Relaxed structures from a DFT study of interstitial F at the metastable form of the coincidence interface of Al-terminated θ-CuAl2(001) with Ta-terminated WC-type TaN(0001)

They can include metastable forms and reference structures, such as a clean host or a free molecule. Learned potentials proposed many of the starting structures, and made any amorphous part.

A slab (Al62Cu31FN45Ta60), relaxed in r2SCAN with the first 48 atoms held:
199
Lattice="6.0007 6.0007 0 -12.0015 6.0007 0 0 0 35.87" pbc="T T F"
N 1.967 2.003 13.746
N -9.244 5.205 13.701
N -1.64 5.608 13.749
N 5.959 5.995 13.748
N -4.458 6.418 13.737
N -7.236 7.208 13.728
N -5.248 9.198 13.729
N -0.849 2.811 13.8
N -3.647 3.6 13.75
N 3.955 4.006 13.758
N -6.449 4.395 13.77
N 1.171 4.793 13.791
N 3.167 6.791 13.792
N 0.359 7.603 13.777
N -2.434 8.411 13.771
Ta -2.058 4.021 15.233
Ta -4.83 4.807 15.187
Ta -7.667 5.622 15.172
Ta -0.032 5.969 15.22
Ta -10.415 6.375 15.155
Ta -2.847 6.792 15.186
Ta 1.994 7.993 15.224
Ta -8.406 8.381 15.191
Ta -3.663 9.628 15.174
Ta -6.42 10.367 15.196
Ta -1.217 1.165 15.271
Ta 0.796 3.179 15.269
Ta 2.786 5.175 15.32
Ta -5.641 7.603 15.251
Ta -0.816 8.777 15.311
Cu -6.507 4.689 17.241
Cu -2.725 8.471 17.238
Cu -9.609 7.434 17.337
Cu -5.468 11.582 17.341
Cu -2.266 2.542 17.418
Cu -0.575 4.23 17.422
Al -4.4 3.554 17.631
Al -8.997 4.958 17.6
Al -4.42 6.395 17.588
Al -1.588 6.365 17.612
Al 1.157 6.792 17.597
Al -7.696 9.639 17.56
Al -7.13 7.01 17.697
Al -5.054 9.099 17.7
Al 0.059 1.906 17.804
Al 1.781 4.058 17.799
Al 3.898 6.176 17.794
Al -0.806 8.773 18.719
Ta -1.244 1.205 6.514
Ta 0.756 3.206 6.514
Ta -2.042 4.003 6.514
Ta -4.841 4.802 6.507
Ta 2.757 5.206 6.514
Ta -7.642 5.603 6.5
Ta -0.041 6.003 6.515
Ta -10.445 6.406 6.503
Ta -2.84 6.802 6.507
Ta -5.642 7.604 6.5
Ta 1.959 8.003 6.515
Ta -8.445 8.406 6.504
Ta -0.84 8.802 6.508
Ta -3.642 9.604 6.5
Ta -6.445 10.406 6.504
N 1.955 2.007 7.98
N -0.843 2.805 7.99
N -3.642 3.603 7.987
N 3.955 4.007 7.981
N -6.442 4.402 7.979
N 1.157 4.805 7.99
N -9.245 5.205 7.973
N -1.641 5.603 7.987
N 5.955 6.007 7.98
N -4.442 6.403 7.978
N 3.157 6.805 7.991
N -7.245 7.206 7.973
N 0.358 7.604 7.989
N -2.441 8.404 7.979
N -5.245 9.206 7.974
Ta -1.239 1.199 9.416
Ta 0.762 3.2 9.416
Ta -2.037 3.998 9.415
Ta -4.837 4.797 9.406
Ta 2.762 5.2 9.417
Ta -7.637 5.598 9.396
Ta -0.036 5.998 9.416
Ta -10.44 6.4 9.399
Ta -2.836 6.798 9.406
Ta -5.637 7.599 9.397
Ta 1.964 7.998 9.416
Ta -8.439 8.401 9.401
Ta -0.836 8.798 9.41
Ta -3.637 9.599 9.396
Ta -6.439 10.401 9.402
N -9.241 5.202 10.846
N 1.957 2.007 10.859
N -0.841 2.802 10.879
N -3.64 3.599 10.87
N 3.957 4.005 10.863
N -6.441 4.398 10.861
N 1.161 4.802 10.88
N -1.638 5.602 10.87
N 5.955 6.005 10.86
N -4.441 6.402 10.858
N 3.16 6.801 10.881
N -7.241 7.203 10.851
N 0.36 7.602 10.876
N -2.437 8.402 10.861
N -5.242 9.202 10.851
Ta -1.239 1.2 12.338
Ta 0.761 3.2 12.336
Ta -2.037 3.998 12.325
Ta -4.84 4.798 12.311
Ta 2.763 5.199 12.34
Ta -7.637 5.597 12.295
Ta -0.035 6 12.329
Ta -10.441 6.402 12.293
Ta -2.837 6.801 12.311
Ta -5.639 7.6 12.303
Ta 1.962 7.997 12.33
Ta -8.439 8.402 12.305
Ta -0.837 8.799 12.333
Ta -3.636 9.598 12.295
Ta -6.441 10.401 12.306
Cu -3.436 1.896 19.338
Cu -8.815 8.348 19.323
Cu -6.39 10.787 19.333
Cu -5.924 5.183 19.43
Cu 0.041 5.4 19.352
Cu -3.217 7.915 19.45
Al -1.923 3.871 19.839
Al -10.282 6.232 19.878
Al -1.138 1.055 20.39
Al 0.885 3.125 20.385
Al -8.325 4.286 20.593
Al -7.07 7.118 20.634
Al -5.155 9.059 20.644
Al -5.152 3.08 20.739
Al -3.855 5.833 20.691
Al 1.922 6.041 20.738
Al -1.117 7.129 20.749
Al 3.766 4.188 20.76
Cu -9.212 7.995 21.636
Cu -3.058 2.15 21.683
Cu -0.171 5.069 21.725
Cu -6.089 11.125 21.715
Cu -6.129 5.107 21.789
Cu -3.15 8.108 21.809
Al 0.789 1.123 22.905
Al -1.055 3.065 22.914
Al 1.882 4.116 22.925
Al -4.038 4.183 22.992
Al -8.209 5.999 22.95
Al -2.163 6.055 23.041
Al 3.866 6.077 22.955
Al -5.175 7.129 22.962
Al 0.825 7.172 22.979
Al -7.086 9.047 22.968
Al -1.105 9.081 22.965
Al -4.123 10.144 23.019
Cu -9.158 8.064 24.011
Cu -3.081 2.117 24.095
Cu -6.134 5.093 24.202
Cu -0.109 5.128 24.184
Cu -3.143 8.109 24.189
Cu -6.163 11.089 24.203
Al -5.105 3.084 25.229
Al 1.981 6.086 25.227
Al -7.126 7.106 25.25
Al 0.823 3.066 25.264
Al 3.785 4.064 25.32
Al -2.147 4.196 25.281
Al -10.12 5.979 25.265
Al -1.058 7.176 25.329
Al -1.065 1.147 25.351
Al -8.176 4.132 25.378
Al -4.083 6.075 25.362
Al -5.222 9.03 25.398
Cu -9.194 7.978 26.421
Cu -3.105 2.174 26.603
Cu -3.143 8.104 26.565
Cu -6.122 5.044 26.674
Cu 0.108 5.263 26.782
Cu -6.213 10.976 26.764
Al -3.898 4.303 27.517
Al 0.45 7.798 27.496
Al -7.105 8.67 27.522
Al -0.978 3.225 27.575
Al -8.253 6.025 27.556
Al -11.019 6.977 27.694
Cu -1.402 0.878 27.845
Al 1.817 3.615 27.844
Al -2.055 6.179 27.789
Al -5.081 6.988 27.799
Al -4.144 10.081 27.808
Al 2.336 6.145 27.949
Al -1.501 9.413 28.034
Al 4.344 4.748 28.97
Al -3.261 8.028 29.358
F 4.668 4.667 30.596

A slab (Al62Cu31N45Ta60), relaxed in r2SCAN with the first 48 atoms held:
198
Lattice="6.0007 6.0007 0 -12.0015 6.0007 0 0 0 35.87" pbc="T T F"
N 1.967 2.003 13.746
N -9.244 5.205 13.701
N -1.64 5.608 13.749
N 5.959 5.995 13.748
N -4.458 6.418 13.737
N -7.236 7.208 13.728
N -5.248 9.198 13.729
N -0.849 2.811 13.8
N -3.647 3.6 13.75
N 3.955 4.006 13.758
N -6.449 4.395 13.77
N 1.171 4.793 13.791
N 3.167 6.791 13.792
N 0.359 7.603 13.777
N -2.434 8.411 13.771
Ta -2.058 4.021 15.233
Ta -4.83 4.807 15.187
Ta -7.667 5.622 15.172
Ta -0.032 5.969 15.22
Ta -10.415 6.375 15.155
Ta -2.847 6.792 15.186
Ta 1.994 7.993 15.224
Ta -8.406 8.381 15.191
Ta -3.663 9.628 15.174
Ta -6.42 10.367 15.196
Ta -1.217 1.165 15.271
Ta 0.796 3.179 15.269
Ta 2.786 5.175 15.32
Ta -5.641 7.603 15.251
Ta -0.816 8.777 15.311
Cu -6.507 4.689 17.241
Cu -2.725 8.471 17.238
Cu -9.609 7.434 17.337
Cu -5.468 11.582 17.341
Cu -2.266 2.542 17.418
Cu -0.575 4.23 17.422
Al -4.4 3.554 17.631
Al -8.997 4.958 17.6
Al -4.42 6.395 17.588
Al -1.588 6.365 17.612
Al 1.157 6.792 17.597
Al -7.696 9.639 17.56
Al -7.13 7.01 17.697
Al -5.054 9.099 17.7
Al 0.059 1.906 17.804
Al 1.781 4.058 17.799
Al 3.898 6.176 17.794
Al -0.806 8.773 18.719
Ta -1.244 1.205 6.514
Ta 0.756 3.206 6.514
Ta -2.042 4.003 6.514
Ta -4.841 4.802 6.507
Ta 2.757 5.206 6.515
Ta -7.642 5.603 6.5
Ta -0.041 6.003 6.515
Ta -10.445 6.406 6.503
Ta -2.84 6.802 6.507
Ta -5.642 7.604 6.5
Ta 1.959 8.003 6.515
Ta -8.445 8.406 6.504
Ta -0.84 8.802 6.508
Ta -3.642 9.604 6.5
Ta -6.445 10.406 6.504
N 1.955 2.007 7.98
N -0.843 2.805 7.99
N -3.642 3.603 7.987
N 3.955 4.007 7.981
N -6.442 4.402 7.979
N 1.157 4.805 7.991
N -9.245 5.205 7.973
N -1.641 5.603 7.987
N 5.955 6.007 7.98
N -4.442 6.403 7.979
N 3.157 6.805 7.991
N -7.245 7.206 7.974
N 0.358 7.604 7.989
N -2.441 8.404 7.979
N -5.245 9.206 7.974
Ta -1.239 1.199 9.416
Ta 0.762 3.2 9.416
Ta -2.037 3.998 9.415
Ta -4.837 4.797 9.406
Ta 2.762 5.2 9.417
Ta -7.637 5.598 9.396
Ta -0.036 5.998 9.416
Ta -10.44 6.4 9.399
Ta -2.836 6.798 9.406
Ta -5.637 7.599 9.397
Ta 1.964 7.998 9.416
Ta -8.439 8.401 9.401
Ta -0.836 8.798 9.41
Ta -3.637 9.599 9.396
Ta -6.439 10.401 9.402
N -9.241 5.202 10.846
N 1.957 2.007 10.859
N -0.841 2.802 10.879
N -3.64 3.599 10.871
N 3.957 4.005 10.863
N -6.441 4.398 10.862
N 1.161 4.802 10.88
N -1.638 5.602 10.87
N 5.955 6.005 10.86
N -4.441 6.402 10.858
N 3.16 6.801 10.881
N -7.241 7.203 10.851
N 0.36 7.602 10.876
N -2.436 8.402 10.862
N -5.242 9.202 10.851
Ta -1.239 1.2 12.338
Ta 0.761 3.2 12.337
Ta -2.038 3.999 12.325
Ta -4.84 4.798 12.311
Ta 2.763 5.2 12.34
Ta -7.637 5.597 12.295
Ta -0.035 6 12.33
Ta -10.441 6.402 12.293
Ta -2.837 6.801 12.311
Ta -5.639 7.6 12.303
Ta 1.962 7.997 12.33
Ta -8.439 8.402 12.305
Ta -0.837 8.799 12.334
Ta -3.636 9.598 12.295
Ta -6.441 10.4 12.306
Cu -3.438 1.897 19.333
Cu 0.047 5.401 19.34
Cu -8.823 8.344 19.335
Cu -6.389 10.787 19.343
Cu -5.932 5.19 19.43
Cu -3.225 7.91 19.443
Al -1.91 3.862 19.832
Al -10.28 6.231 19.89
Al -1.143 1.049 20.391
Al 0.892 3.113 20.392
Al -8.327 4.288 20.596
Al -7.078 7.116 20.646
Al -5.159 9.054 20.648
Al -5.15 3.084 20.729
Al -3.859 5.827 20.691
Al 1.928 6.033 20.727
Al -1.121 7.125 20.735
Al 3.772 4.178 20.772
Cu -3.06 2.15 21.68
Cu -0.182 5.055 21.696
Cu -9.202 8 21.673
Cu -6.088 11.12 21.733
Cu -6.133 5.105 21.787
Cu -3.151 8.105 21.799
Al 0.805 1.113 22.937
Al -1.045 3.045 22.902
Al 1.878 4.104 22.923
Al 3.872 6.081 22.95
Al 0.811 7.177 22.94
Al -4.042 4.171 22.997
Al -8.205 6.005 22.977
Al -2.169 6.046 23.026
Al -5.177 7.128 22.96
Al -7.091 9.042 23.004
Al -1.106 9.073 22.955
Al -4.119 10.136 23.026
Cu -3.067 2.116 24.1
Cu -0.126 5.098 24.145
Cu -9.147 8.075 24.075
Cu -6.127 5.079 24.19
Cu -3.136 8.094 24.177
Cu -6.171 11.073 24.211
Al 1.952 6.063 25.086
Al -5.106 3.061 25.246
Al 0.841 3.057 25.305
Al -2.121 4.167 25.299
Al -10.115 5.968 25.293
Al -4.065 6.047 25.347
Al -7.096 7.09 25.284
Al -1.04 7.156 25.312
Al -1.053 1.117 25.413
Al -8.164 4.115 25.369
Al -5.202 9.005 25.403
Al 3.77 4.094 25.462
Cu -9.15 7.949 26.484
Cu -3.069 2.135 26.622
Cu -6.099 5.032 26.645
Cu -3.112 8.07 26.553
Cu 0.125 5.194 26.748
Cu -6.176 10.959 26.729
Al -3.911 4.247 27.521
Al 0.551 7.642 27.474
Al -0.966 3.182 27.597
Al 2.512 5.923 27.622
Al -8.192 5.979 27.583
Al -7.044 8.642 27.628
Al -2.034 6.121 27.746
Al -10.944 6.873 27.766
Al -5.042 6.952 27.779
Al -4.094 10.055 27.792
Cu -1.326 0.84 27.976
Al 1.79 3.506 27.968
Al -1.383 9.311 27.953
Al 4.346 4.685 29.029
Al -3.195 8.01 29.325

A slab (Al62Cu31FN45Ta60), relaxed in r2SCAN with the first 48 atoms held:
199
Lattice="6.0007 6.0007 0 -12.0015 6.0007 0 0 0 35.87" pbc="T T F"
N 1.967 2.003 13.746
N -9.244 5.205 13.701
N -1.64 5.608 13.749
N 5.959 5.995 13.748
N -4.458 6.418 13.737
N -7.236 7.208 13.728
N -5.248 9.198 13.729
N -0.849 2.811 13.8
N -3.647 3.6 13.75
N 3.955 4.006 13.758
N -6.449 4.395 13.77
N 1.171 4.793 13.791
N 3.167 6.791 13.792
N 0.359 7.603 13.777
N -2.434 8.411 13.771
Ta -2.058 4.021 15.233
Ta -4.83 4.807 15.187
Ta -7.667 5.622 15.172
Ta -0.032 5.969 15.22
Ta -10.415 6.375 15.155
Ta -2.847 6.792 15.186
Ta 1.994 7.993 15.224
Ta -8.406 8.381 15.191
Ta -3.663 9.628 15.174
Ta -6.42 10.367 15.196
Ta -1.217 1.165 15.271
Ta 0.796 3.179 15.269
Ta 2.786 5.175 15.32
Ta -5.641 7.603 15.251
Ta -0.816 8.777 15.311
Cu -6.507 4.689 17.241
Cu -2.725 8.471 17.238
Cu -9.609 7.434 17.337
Cu -5.468 11.582 17.341
Cu -2.266 2.542 17.418
Cu -0.575 4.23 17.422
Al -4.4 3.554 17.631
Al -8.997 4.958 17.6
Al -4.42 6.395 17.588
Al -1.588 6.365 17.612
Al 1.157 6.792 17.597
Al -7.696 9.639 17.56
Al -7.13 7.01 17.697
Al -5.054 9.099 17.7
Al 0.059 1.906 17.804
Al 1.781 4.058 17.799
Al 3.898 6.176 17.794
Al -0.806 8.773 18.719
Ta -1.244 1.205 6.514
Ta 0.756 3.206 6.514
Ta -2.041 4.003 6.514
Ta -4.841 4.802 6.507
Ta 2.757 5.206 6.515
Ta -7.642 5.603 6.5
Ta -0.041 6.003 6.515
Ta -10.445 6.406 6.503
Ta -2.84 6.802 6.507
Ta -5.642 7.604 6.5
Ta 1.959 8.003 6.515
Ta -8.445 8.406 6.504
Ta -0.84 8.802 6.508
Ta -3.642 9.604 6.5
Ta -6.445 10.406 6.504
N 1.955 2.007 7.98
N -0.843 2.805 7.99
N -3.642 3.603 7.987
N 3.955 4.007 7.981
N -6.442 4.402 7.979
N 1.157 4.805 7.99
N -9.245 5.205 7.973
N -1.641 5.603 7.987
N 5.955 6.007 7.98
N -4.442 6.403 7.978
N 3.157 6.805 7.991
N -7.245 7.206 7.974
N 0.359 7.604 7.989
N -2.441 8.404 7.979
N -5.245 9.206 7.974
Ta -1.239 1.199 9.416
Ta 0.762 3.2 9.416
Ta -2.037 3.998 9.415
Ta -4.837 4.797 9.406
Ta 2.762 5.2 9.417
Ta -7.637 5.598 9.396
Ta -0.036 5.998 9.416
Ta -10.44 6.4 9.399
Ta -2.836 6.798 9.406
Ta -5.637 7.599 9.397
Ta 1.964 7.998 9.416
Ta -8.439 8.401 9.401
Ta -0.836 8.798 9.41
Ta -3.637 9.599 9.396
Ta -6.439 10.401 9.402
N -9.241 5.202 10.846
N 1.957 2.007 10.859
N -0.841 2.802 10.879
N -3.64 3.599 10.871
N 3.957 4.005 10.863
N -6.441 4.398 10.861
N 1.161 4.802 10.88
N -1.638 5.602 10.87
N 5.956 6.005 10.86
N -4.441 6.402 10.858
N 3.16 6.801 10.881
N -7.241 7.203 10.851
N 0.36 7.602 10.875
N -2.436 8.402 10.861
N -5.242 9.202 10.852
Ta -1.239 1.201 12.338
Ta 0.761 3.2 12.336
Ta -2.037 3.999 12.325
Ta -4.84 4.798 12.311
Ta 2.763 5.2 12.34
Ta -7.637 5.597 12.295
Ta -0.035 6 12.329
Ta -10.441 6.402 12.293
Ta -2.836 6.801 12.311
Ta -5.639 7.6 12.303
Ta 1.962 7.997 12.33
Ta -8.439 8.402 12.305
Ta -0.837 8.799 12.333
Ta -3.636 9.598 12.295
Ta -6.441 10.401 12.306
Cu -3.439 1.896 19.328
Cu 0.034 5.394 19.35
Cu -8.819 8.331 19.345
Cu -6.384 10.775 19.322
Cu -5.946 5.187 19.445
Cu -3.209 7.897 19.441
Al -1.93 3.873 19.843
Al -10.265 6.223 19.897
Al -1.137 1.055 20.362
Al 0.894 3.104 20.391
Al -8.3 4.273 20.611
Al -5.144 9.048 20.631
Al -5.153 3.083 20.733
Al -3.878 5.841 20.699
Al 1.928 6.025 20.713
Al -7.07 7.11 20.67
Al -1.116 7.133 20.747
Al 3.778 4.188 20.753
Cu -3.064 2.138 21.664
Cu -0.169 5.055 21.706
Cu -9.174 8.032 21.704
Cu -6.052 11.15 21.678
Cu -6.135 5.094 21.823
Cu -3.15 8.1 21.809
Al 0.839 1.144 22.921
Al -1.06 3.039 22.877
Al 1.89 4.112 22.943
Al 3.872 6.067 22.918
Al 0.798 7.151 22.945
Al -7.066 9.033 22.939
Al -4.054 4.168 22.986
Al -8.179 6.038 23.025
Al -2.194 6.045 23.011
Al -5.176 7.097 22.989
Al -1.136 9.089 23
Al -4.057 10.184 22.955
Cu -3.102 2.077 24.064
Cu -0.146 5.112 24.134
Cu -9.141 8.092 24.148
Cu -6.108 11.127 24.114
Cu -3.164 8.091 24.213
Cu -6.14 5.083 24.282
Al -5.143 2.973 25.14
Al 0.791 3.055 25.248
Al -2.141 4.129 25.212
Al 1.909 6.026 25.208
Al -5.236 9.072 25.168
Al -1.058 1.147 25.258
Al 3.855 4.109 25.252
Al -7.126 7.126 25.317
Al -1.146 7.128 25.314
Al -8.23 4.119 25.416
Al -4.096 5.995 25.395
Al -10.073 6.095 25.389
Cu -3.206 2.006 26.559
Cu -3.416 8.071 26.61
Cu -6.1 11.033 26.595
Cu -0.098 5.199 26.72
Cu -9.092 8.11 26.711
Cu -6.088 4.677 26.789
Al -3.669 4.155 27.444
Al -1.086 2.943 27.483
Al 0.344 7.872 27.471
Al -8.048 6.005 27.602
Al -6.158 8.511 27.609
Cu 4.417 6.567 27.666
Al -4.072 10.286 27.654
Al -2.134 6.342 27.822
Al 1.376 3.582 27.876
Al 0.903 0.927 28.013
Al 3.951 4.193 27.996
Al 2.075 6.073 27.982
Al -1.709 9.279 28.147
Al -4.887 6.303 28.158
Al -3.778 8.25 29.366
F -10.818 6.609 29.642

A slab (Al62Cu31FN45Ta60), relaxed in r2SCAN with the first 48 atoms held:
199
Lattice="6.0007 6.0007 0 -12.0015 6.0007 0 0 0 35.87" pbc="T T F"
N 1.967 2.003 13.746
N -9.244 5.205 13.701
N -1.64 5.608 13.749
N 5.959 5.995 13.748
N -4.458 6.418 13.737
N -7.236 7.208 13.728
N -5.248 9.198 13.729
N -0.849 2.811 13.8
N -3.647 3.6 13.75
N 3.955 4.006 13.758
N -6.449 4.395 13.77
N 1.171 4.793 13.791
N 3.167 6.791 13.792
N 0.359 7.603 13.777
N -2.434 8.411 13.771
Ta -2.058 4.021 15.233
Ta -4.83 4.807 15.187
Ta -7.667 5.622 15.172
Ta -0.032 5.969 15.22
Ta -10.415 6.375 15.155
Ta -2.847 6.792 15.186
Ta 1.994 7.993 15.224
Ta -8.406 8.381 15.191
Ta -3.663 9.628 15.174
Ta -6.42 10.367 15.196
Ta -1.217 1.165 15.271
Ta 0.796 3.179 15.269
Ta 2.786 5.175 15.32
Ta -5.641 7.603 15.251
Ta -0.816 8.777 15.311
Cu -6.507 4.689 17.241
Cu -2.725 8.471 17.238
Cu -9.609 7.434 17.337
Cu -5.468 11.582 17.341
Cu -2.266 2.542 17.418
Cu -0.575 4.23 17.422
Al -4.4 3.554 17.631
Al -8.997 4.958 17.6
Al -4.42 6.395 17.588
Al -1.588 6.365 17.612
Al 1.157 6.792 17.597
Al -7.696 9.639 17.56
Al -7.13 7.01 17.697
Al -5.054 9.099 17.7
Al 0.059 1.906 17.804
Al 1.781 4.058 17.799
Al 3.898 6.176 17.794
Al -0.806 8.773 18.719
Ta -1.244 1.205 6.514
Ta 0.756 3.206 6.514
Ta -2.041 4.003 6.514
Ta -4.841 4.802 6.507
Ta 2.757 5.206 6.515
Ta -7.642 5.603 6.5
Ta -0.041 6.003 6.515
Ta -10.445 6.406 6.503
Ta -2.84 6.802 6.507
Ta -5.642 7.604 6.5
Ta 1.959 8.003 6.515
Ta -8.445 8.406 6.504
Ta -0.84 8.802 6.508
Ta -3.642 9.604 6.5
Ta -6.445 10.406 6.504
N 1.955 2.007 7.98
N -0.843 2.805 7.99
N -3.642 3.603 7.987
N 3.955 4.007 7.981
N -6.442 4.402 7.979
N 1.157 4.805 7.99
N -9.245 5.205 7.973
N -1.641 5.603 7.987
N 5.955 6.007 7.98
N -4.442 6.403 7.978
N 3.157 6.805 7.991
N -7.245 7.206 7.974
N 0.359 7.604 7.989
N -2.441 8.404 7.979
N -5.245 9.206 7.974
Ta -1.239 1.199 9.416
Ta 0.762 3.2 9.416
Ta -2.037 3.998 9.415
Ta -4.837 4.797 9.406
Ta 2.762 5.2 9.417
Ta -7.637 5.598 9.396
Ta -0.036 5.998 9.416
Ta -10.44 6.4 9.399
Ta -2.836 6.798 9.406
Ta -5.637 7.599 9.397
Ta 1.964 7.998 9.416
Ta -8.439 8.401 9.401
Ta -0.836 8.798 9.41
Ta -3.637 9.599 9.396
Ta -6.439 10.401 9.402
N -9.241 5.202 10.846
N 1.957 2.007 10.859
N -0.841 2.802 10.879
N -3.64 3.599 10.87
N 3.957 4.005 10.863
N -6.441 4.398 10.861
N 1.161 4.802 10.88
N -1.638 5.602 10.87
N 5.955 6.005 10.86
N -4.441 6.402 10.858
N 3.16 6.801 10.881
N -7.241 7.203 10.851
N 0.36 7.602 10.875
N -2.436 8.402 10.861
N -5.242 9.202 10.852
Ta -1.239 1.201 12.338
Ta 0.761 3.2 12.336
Ta -2.037 3.999 12.325
Ta -4.84 4.798 12.311
Ta 2.763 5.2 12.34
Ta -7.637 5.597 12.295
Ta -0.035 6 12.329
Ta -10.441 6.402 12.293
Ta -2.836 6.801 12.311
Ta -5.639 7.6 12.303
Ta 1.962 7.997 12.33
Ta -8.439 8.402 12.305
Ta -0.837 8.799 12.333
Ta -3.636 9.598 12.295
Ta -6.441 10.401 12.306
Cu -3.44 1.903 19.338
Cu -8.82 8.329 19.334
Cu -6.388 10.774 19.312
Cu -5.937 5.185 19.446
Cu 0.035 5.396 19.356
Cu -3.204 7.886 19.441
Al -1.927 3.876 19.846
Al -10.269 6.222 19.891
Al -1.144 1.066 20.362
Al 0.891 3.109 20.383
Al -8.296 4.27 20.6
Al -5.143 9.044 20.617
Al -5.158 3.087 20.746
Al 3.755 4.2 20.729
Al -3.876 5.839 20.715
Al 1.914 6.042 20.733
Al -7.073 7.113 20.657
Al -1.118 7.135 20.756
Cu -6.069 11.147 21.647
Cu -3.067 2.153 21.686
Cu -0.181 5.053 21.719
Cu -9.18 8.037 21.682
Cu -6.137 5.103 21.823
Cu -3.151 8.107 21.813
Al 0.824 1.146 22.884
Al -1.065 3.04 22.915
Al 1.873 4.105 22.94
Al 3.854 6.085 22.916
Al -7.081 9.028 22.91
Al -4.066 10.19 22.935
Al -4.063 4.176 23.018
Al -2.204 6.047 23.029
Al -8.184 6.053 23.008
Al -5.173 7.108 22.983
Al 0.792 7.173 22.958
Al -1.139 9.102 23.003
Cu -3.107 2.103 24.101
Cu -0.149 5.106 24.144
Cu -9.151 8.108 24.126
Cu -6.138 11.113 24.057
Cu -3.164 8.104 24.226
Cu -6.147 5.104 24.272
Al -5.153 3.025 25.203
Al 3.803 4.142 25.2
Al -10.081 6.07 25.241
Al 1.896 6.075 25.199
Al -5.247 9.07 25.154
Al -1.046 1.159 25.266
Al 0.793 3.064 25.339
Al -2.133 4.139 25.3
Al -7.143 7.136 25.325
Al -1.115 7.159 25.286
Al -8.23 4.132 25.432
Al -4.103 6.026 25.415
Cu -6.174 11.009 26.514
Cu -3.176 2.046 26.597
Cu -3.391 8.108 26.637
Cu -0.062 5.174 26.672
Cu -9.097 8.204 26.695
Cu -6.145 4.872 26.764
Al 0.861 1.018 27.521
Al -3.837 4.129 27.495
Al 0.295 7.811 27.489
Al -8.177 6.075 27.589
Al -6.166 8.537 27.598
Al -2.155 6.205 27.677
Cu 4.472 6.643 27.743
Al -4.142 10.36 27.675
Al -1.216 3.116 27.771
Al 2.113 6.095 27.939
Al 3.931 4.222 27.959
Al 1.336 3.617 28.072
Al -1.686 9.359 28.121
Al -4.854 6.371 28.207
F -0.096 3.506 29.261
Al -3.765 8.346 29.359
